Relaxed crystal structures

Zn3Sb2 (C2/m), relaxed in r2SCAN+rVV10:
{"group": "C2/m", "cell": {"a": 16.453, "b": 4.404, "c": 7.574, "beta": 115.76}, "sites": [["Zn", "4i", 0.0398, 0, 0.3827], ["Zn", "4i", 0.2109, 0, 0.547], ["Zn", "4i", 0.3622, 0, 0.0239], ["Sb", "4i", 0.1382, 0, 0.8018], ["Sb", "4i", 0.3894, 0, 0.7106]]}

Pb5Bi4 (C2/m), relaxed in r2SCAN+rVV10:
{"group": "C2/m", "cell": {"a": 12.296, "b": 4.288, "c": 11.709, "beta": 110.46}, "sites": [["Pb", "2a", 0, 0, 0], ["Pb", "4i", 0.0153, 0, 0.3635], ["Pb", "4i", 0.304, 0, 0.8198], ["Bi", "4i", 0.289, 0, 0.4157], ["Bi", "4i", 0.3943, 0, 0.1506]]}

Pb5Bi4 (C2/m), relaxed in r2SCAN+rVV10:
{"group": "C2/m", "cell": {"a": 13.116, "b": 11.141, "c": 8.126, "beta": 109.02}, "sites": [["Pb", "4i", 0.1353, 0, 0.0396], ["Pb", "4i", 0.5106, 0, 0.7829], ["Pb", "4i", 0.8316, 0, 0.3945], ["Bi", "8j", 0.1703, 0.314, 0.0904], ["Bi", "8j", 0.4857, 0.3122, 0.7235], ["Pb", "8j", 0.8282, 0.3477, 0.4071]]}

CdSb2 (I4122), relaxed in r2SCAN+rVV10:
{"group": "I4_122", "cell": {"a": 8.652, "c": 5.04}, "sites": [["Cd", "4a", 0, 0, 0], ["Sb", "8f", 0.4569, 0.25, 0.125]]}

Zn3Sb2 (P42/nmc), relaxed in r2SCAN+rVV10:
{"group": "P4_2/nmc", "origin": 1, "cell": {"a": 8.962, "c": 12.07}, "sites": [["Zn", "8g", 0, 0.2043, 0.136], ["Zn", "8g", 0, 0.2878, 0.4], ["Zn", "8g", 0, 0.2652, 0.6224], ["Sb", "4c", 0, 0, 0.2904], ["Sb", "4d", 0, 0.5, 0.2479], ["Sb", "8f", 0.231, 0.231, 0]]}
